Relaxed structures from a DFT study of the recoil ejection of Cl from the surface of initially bare Cu(100), then modified (added Cl: 3.9 per nm²)

They can include metastable forms, forms that only their symmetry keeps from distorting, and reference structures, such as a clean host or a free molecule. Many lattices were held, and may come from another functional. Learned potentials proposed many of the starting structures, and made any amorphous part.

A slab (4 Cl and 80 Cu atoms), relaxed in r2SCAN with the first 32 atoms held:
84
Lattice="10.07 0 0 0 10.07 0 0 0 22.8" pbc="T T F"
Cu 1.259 1.259 2
Cu 3.776 1.259 2
Cu 6.294 1.259 2
Cu 8.811 1.259 2
Cu 1.259 3.776 2
Cu 3.776 3.776 2
Cu 6.294 3.776 2
Cu 8.811 3.776 2
Cu 1.259 6.294 2
Cu 3.776 6.294 2
Cu 6.294 6.294 2
Cu 8.811 6.294 2
Cu 1.259 8.811 2
Cu 3.776 8.811 2
Cu 6.294 8.811 2
Cu 8.811 8.811 2
Cu 0 0 3.78
Cu 2.518 0 3.78
Cu 5.035 0 3.78
Cu 7.552 0 3.78
Cu 0 2.518 3.78
Cu 2.518 2.518 3.78
Cu 5.035 2.518 3.78
Cu 7.552 2.518 3.78
Cu 0 5.035 3.78
Cu 2.518 5.035 3.78
Cu 5.035 5.035 3.78
Cu 7.552 5.035 3.78
Cu 0 7.552 3.78
Cu 2.518 7.552 3.78
Cu 5.035 7.552 3.78
Cu 7.552 7.552 3.78
Cu 1.266 1.251 5.589
Cu 3.769 1.251 5.589
Cu 6.301 1.251 5.589
Cu 8.804 1.251 5.589
Cu 1.266 3.784 5.588
Cu 3.769 3.784 5.588
Cu 6.301 3.783 5.588
Cu 8.804 3.784 5.588
Cu 1.266 6.286 5.589
Cu 3.769 6.286 5.589
Cu 6.301 6.286 5.589
Cu 8.804 6.286 5.589
Cu 1.266 8.819 5.588
Cu 3.769 8.818 5.588
Cu 6.301 8.818 5.588
Cu 8.804 8.819 5.588
Cu 0 0 7.408
Cu 5.035 -0.001 7.407
Cu 0 2.518 7.353
Cu 2.518 2.517 7.408
Cu 5.035 2.517 7.353
Cu 7.553 2.517 7.407
Cu 0 5.034 7.407
Cu 5.035 5.034 7.408
Cu 0 7.553 7.353
Cu 2.518 7.552 7.407
Cu 5.035 7.552 7.353
Cu 7.553 7.552 7.408
Cu 2.518 0 7.458
Cu 7.553 -0.001 7.458
Cu 2.518 5.034 7.458
Cu 7.553 5.034 7.458
Cu 1.269 1.249 9.188
Cu 3.766 1.247 9.189
Cu 6.304 1.248 9.188
Cu 8.8 1.247 9.189
Cu 1.27 3.787 9.189
Cu 3.766 3.786 9.19
Cu 6.305 3.787 9.189
Cu 8.801 3.786 9.19
Cu 1.269 6.283 9.188
Cu 3.765 6.282 9.189
Cu 6.304 6.283 9.188
Cu 8.8 6.282 9.189
Cu 1.27 8.822 9.189
Cu 3.766 8.821 9.189
Cu 6.305 8.822 9.189
Cu 8.801 8.821 9.19
Cl 0 2.518 10.878
Cl 5.035 2.519 10.878
Cl 0 7.555 10.878
Cl 5.034 7.554 10.878
